Relaxed structures: P6/mmm SrAg5(11-21) on Pm-3m HoHg(100)

1 cell of SrAg5(11-21) on 4 of HoHg(100), with [2-1-1-3] along [010]; the film is strained by +4.9% and −3.5% in the plane and +0.0% along its normal. The learned potential PET-MAD placed the film on the substrate, for up to three pairs of terminations. DFT then relaxed up to 6 Å on each side of the interface, with the rest of the substrate held and the rest of the film rigid, and the same atoms of each slab alone.

The interface (25 Ag, 16 Hg, 16 Ho and 5 Sr atoms), relaxed in r2SCAN+rVV10:
62
Lattice="7.32 0 0 0 7.32 0 0 0 40.32" pbc="T T F"
Hg 1.829 1.824 7.43
Hg 5.489 1.824 7.43
Hg 1.829 5.484 7.43
Hg 5.489 5.484 7.43
Ho 0 3.655 9.113
Ho 3.66 3.655 9.113
Ho 0 7.315 9.113
Ho 3.66 7.315 9.113
Hg 1.834 1.836 10.996
Hg 5.494 1.836 10.996
Hg 1.834 5.496 10.996
Hg 5.494 5.496 10.996
Ho 0 0 12.876
Ho 3.66 0 12.876
Ho 0 3.66 12.876
Ho 3.66 3.66 12.876
Hg 1.83 1.83 14.706
Hg 5.49 1.83 14.706
Hg 1.83 5.49 14.706
Hg 5.49 5.49 14.706
Ho 7.283 3.698 16.494
Ho 3.7 7.283 16.494
Ho 3.622 3.622 16.636
Ho 0.046 0.046 16.665
Hg 1.844 1.843 18.364
Hg 1.838 5.477 18.45
Hg 5.481 5.48 18.379
Hg 5.478 1.838 18.451
Ho 3.519 0.123 20.064
Ho 0.126 3.518 20.065
Ho 3.955 3.952 20.556
Ho 6.98 6.98 20.57
Ag 5.526 1.859 22.181
Ag 1.859 5.522 22.181
Ag 6.574 4.513 22.549
Ag 4.512 6.575 22.55
Sr 1.728 1.726 22.927
Ag 4.054 4.054 23.679
Ag 4.207 1.535 24.84
Ag 1.536 4.205 24.84
Ag 6.487 2.902 24.864
Ag 2.903 6.487 24.866
Sr 6.521 6.519 24.994
Ag 1.602 1.602 26.142
Ag 3.887 0.231 27.272
Ag 6.34 1.436 27.27
Ag 0.227 3.888 27.269
Sr 3.89 3.889 27.27
Ag 1.438 6.339 27.27
Ag 6.231 6.229 28.465
Sr 1.252 1.244 29.648
Ag 6.096 3.693 29.648
Ag 3.693 6.095 29.647
Ag 4.882 1.24 29.657
Ag 1.24 4.884 29.655
Ag 3.595 3.597 30.89
Ag 5.928 2.218 32.046
Ag 2.207 5.938 32.04
Sr 5.919 5.916 32.019
Ag 3.445 1.054 32.06
Ag 1.046 3.451 32.053
Ag 0.822 0.831 32.867

The strained slab of P6/mmm SrAg5(11-21) alone (25 Ag and 5 Sr atoms), relaxed in r2SCAN+rVV10:
30
Lattice="7.32 0 0 0 7.32 0 0 0 24" pbc="T T F"
Ag 6.651 4.38 6.763
Ag 4.376 6.655 6.765
Sr 1.753 1.755 6.866
Ag 5.478 1.823 6.857
Ag 1.818 5.485 6.861
Ag 4.153 4.154 7.992
Ag 4.052 1.665 9.237
Ag 6.515 2.876 9.195
Ag 1.665 4.051 9.238
Ag 2.879 6.514 9.198
Sr 6.497 6.496 9.194
Ag 1.498 1.495 10.366
Ag 3.861 0.202 11.606
Ag 6.314 1.407 11.604
Ag 0.201 3.858 11.603
Sr 3.864 3.86 11.604
Ag 1.412 6.31 11.604
Ag 6.205 6.199 12.799
Sr 1.226 1.215 13.982
Ag 4.856 1.211 13.991
Ag 6.07 3.663 13.982
Ag 1.214 4.854 13.989
Ag 3.667 6.066 13.981
Ag 3.569 3.567 15.224
Ag 3.419 1.025 16.394
Ag 5.902 2.189 16.38
Ag 1.02 3.421 16.387
Ag 2.181 5.909 16.374
Sr 5.893 5.887 16.353
Ag 0.796 0.801 17.201

The interface (25 Ag, 16 Hg, 16 Ho and 5 Sr atoms), relaxed in r2SCAN+rVV10:
62
Lattice="7.32 0 0 0 7.32 0 0 0 38.4" pbc="T T F"
Hg 1.829 1.824 6.655
Hg 5.489 1.824 6.655
Hg 1.829 5.484 6.655
Hg 5.489 5.484 6.655
Ho 0 3.655 8.337
Ho 3.66 3.655 8.337
Ho 0 7.315 8.337
Ho 3.66 7.315 8.337
Hg 1.834 1.836 10.221
Hg 5.494 1.836 10.221
Hg 1.834 5.496 10.221
Hg 5.494 5.496 10.221
Ho 0 0 12.101
Ho 3.66 0 12.101
Ho 0 3.66 12.101
Ho 3.66 3.66 12.101
Hg 1.83 1.83 13.931
Hg 5.49 1.83 13.931
Hg 1.83 5.49 13.931
Hg 5.49 5.49 13.931
Ho 3.66 7.319 15.745
Ho 7.311 0.022 15.808
Ho 3.677 3.65 15.808
Ho 7.312 3.657 15.761
Hg 1.722 1.978 17.735
Hg 1.706 5.371 17.691
Hg 5.631 5.389 17.732
Hg 5.646 1.992 17.82
Ho 3.666 0.014 19.044
Ho 3.649 3.729 19.448
Ho 0.061 7.313 19.447
Ho 0 3.665 20.027
Ag 2.281 5.949 21.082
Ag 1.009 1.09 21.973
Ag 4.742 4.679 21.974
Ag 2.314 3.416 22.115
Ag 7.068 5.982 22.116
Sr 4.666 1.015 22.34
Ag 7.015 3.365 23.222
Ag 6.984 0.817 24.52
Ag 2.042 2.07 24.539
Ag 4.466 3.336 24.519
Sr 2.034 5.705 24.468
Ag 5.721 5.713 24.541
Ag 4.409 0.761 25.736
Ag 1.849 0.617 26.919
Ag 3.055 3.069 26.918
Sr 6.718 3.071 26.919
Ag 4.266 5.52 26.919
Ag 6.715 6.733 26.921
Ag 1.744 5.415 28.124
Ag 0.394 0.394 29.328
Sr 4.074 0.425 29.284
Ag 1.577 2.868 29.274
Ag 4.041 4.063 29.326
Ag 6.51 5.255 29.275
Ag 6.401 2.76 30.505
Sr 1.494 5.165 31.587
Ag 6.155 0.265 31.705
Ag 1.424 1.422 31.665
Ag 3.906 2.516 31.708
Ag 5.053 5.108 31.662

The strained slab of P6/mmm SrAg5(11-21) alone (25 Ag and 5 Sr atoms), relaxed in r2SCAN+rVV10:
30
Lattice="7.32 0 0 0 7.32 0 0 0 24" pbc="T T F"
Ag 2.446 6.124 6.759
Ag 1.062 1.013 7.644
Sr 4.694 1.05 7.574
Ag 2.235 3.487 7.567
Ag 4.655 4.742 7.646
Ag 7.13 5.911 7.568
Ag 7.007 3.364 8.751
Sr 2.037 5.713 9.939
Ag 6.904 0.845 10.007
Ag 2.004 2.123 10.02
Ag 4.488 3.26 10.007
Ag 5.769 5.68 10.022
Ag 4.373 0.728 11.185
Ag 1.846 0.616 12.397
Ag 3.053 3.068 12.396
Sr 6.715 3.07 12.397
Ag 4.264 5.519 12.397
Ag 6.713 6.732 12.4
Ag 1.741 5.414 13.602
Ag 0.392 0.393 14.806
Sr 4.072 0.425 14.762
Ag 1.574 2.867 14.753
Ag 4.039 4.062 14.804
Ag 6.508 5.254 14.753
Ag 6.399 2.759 15.983
Ag 1.422 1.421 17.144
Ag 5.05 5.107 17.14
Sr 1.492 5.165 17.066
Ag 6.153 0.264 17.183
Ag 3.903 2.515 17.186

The interface (25 Ag, 16 Hg, 16 Ho and 5 Sr atoms), relaxed in r2SCAN+rVV10:
62
Lattice="7.32 0 0 0 7.32 0 0 0 38.4" pbc="T T F"
Ho 0.001 3.655 6.625
Ho 3.661 3.655 6.625
Ho 0.001 7.315 6.625
Ho 3.661 7.315 6.625
Hg 1.831 1.833 8.335
Hg 5.491 1.833 8.335
Hg 1.831 5.493 8.335
Hg 5.491 5.493 8.335
Ho 0.001 3.657 10.325
Ho 3.661 3.657 10.325
Ho 0.001 7.317 10.325
Ho 3.661 7.317 10.325
Hg 1.83 1.83 12.175
Hg 5.49 1.83 12.175
Hg 1.83 5.49 12.175
Hg 5.49 5.49 12.175
Ho 0 0 14.005
Ho 3.66 0 14.005
Ho 0 3.66 14.005
Ho 3.66 3.66 14.005
Hg 5.45 1.871 15.808
Hg 1.871 5.45 15.809
Hg 5.449 5.452 15.811
Hg 1.861 1.864 15.879
Ho 7.298 7.299 17.572
Ho 7.298 3.69 17.799
Ho 3.687 7.306 17.8
Ho 3.664 3.665 17.854
Hg 5.629 1.706 19.217
Hg 1.706 5.626 19.213
Hg 1.806 1.817 19.416
Hg 5.457 5.47 19.597
Ag 3.84 0.42 21.058
Ag 0.4 3.854 21.056
Ag 5.091 3.097 21.479
Ag 3.069 5.124 21.496
Sr 0.069 0.077 21.593
Ag 2.536 2.558 22.515
Ag 4.909 1.333 23.694
Ag 7.291 2.612 23.66
Ag 1.307 4.931 23.7
Ag 2.594 7.311 23.663
Sr 4.945 4.963 23.964
Ag 0.006 0.03 24.928
Sr 2.329 2.353 26.129
Ag 5.986 2.351 26.128
Ag 7.197 4.802 26.129
Ag 2.326 6.015 26.131
Ag 4.78 7.219 26.129
Ag 4.671 4.692 27.324
Ag 4.536 2.156 28.507
Ag 6.999 3.347 28.514
Ag 2.133 4.559 28.506
Ag 3.322 7.024 28.517
Sr 7.011 7.027 28.508
Ag 2.034 2.06 29.749
Ag 4.368 0.682 30.905
Ag 6.806 1.914 30.913
Ag 0.647 4.401 30.899
Sr 4.358 4.38 30.878
Ag 1.884 6.838 30.919
Ag 6.581 6.614 31.726
